Relaxed structures from a DFT study of gaseous ZnF; name: zinc monofluoride

They can include metastable forms and fragments. An ion may have rearranged or come apart. Learned potentials proposed many of the starting structures.

The neutral form of ZnF (1 F and 1 Zn atoms, doublet), relaxed in ωB97X-D3(BJ):
2
pbc="F F F"
Zn 0.013 -0.297 -0.845
F -0.013 0.297 0.845

The cation of ZnF (1 F and 1 Zn atoms, charge +1, singlet), relaxed in ωB97X-D3(BJ):
2
pbc="F F F"
Zn 0.038 -0.26 -0.817
F -0.038 0.26 0.817

The anion of ZnF (1 F and 1 Zn atoms, charge -1, singlet), relaxed in ωB97X-D3(BJ):
2
pbc="F F F"
Zn 0.007 -0.298 -0.925
F -0.007 0.298 0.925
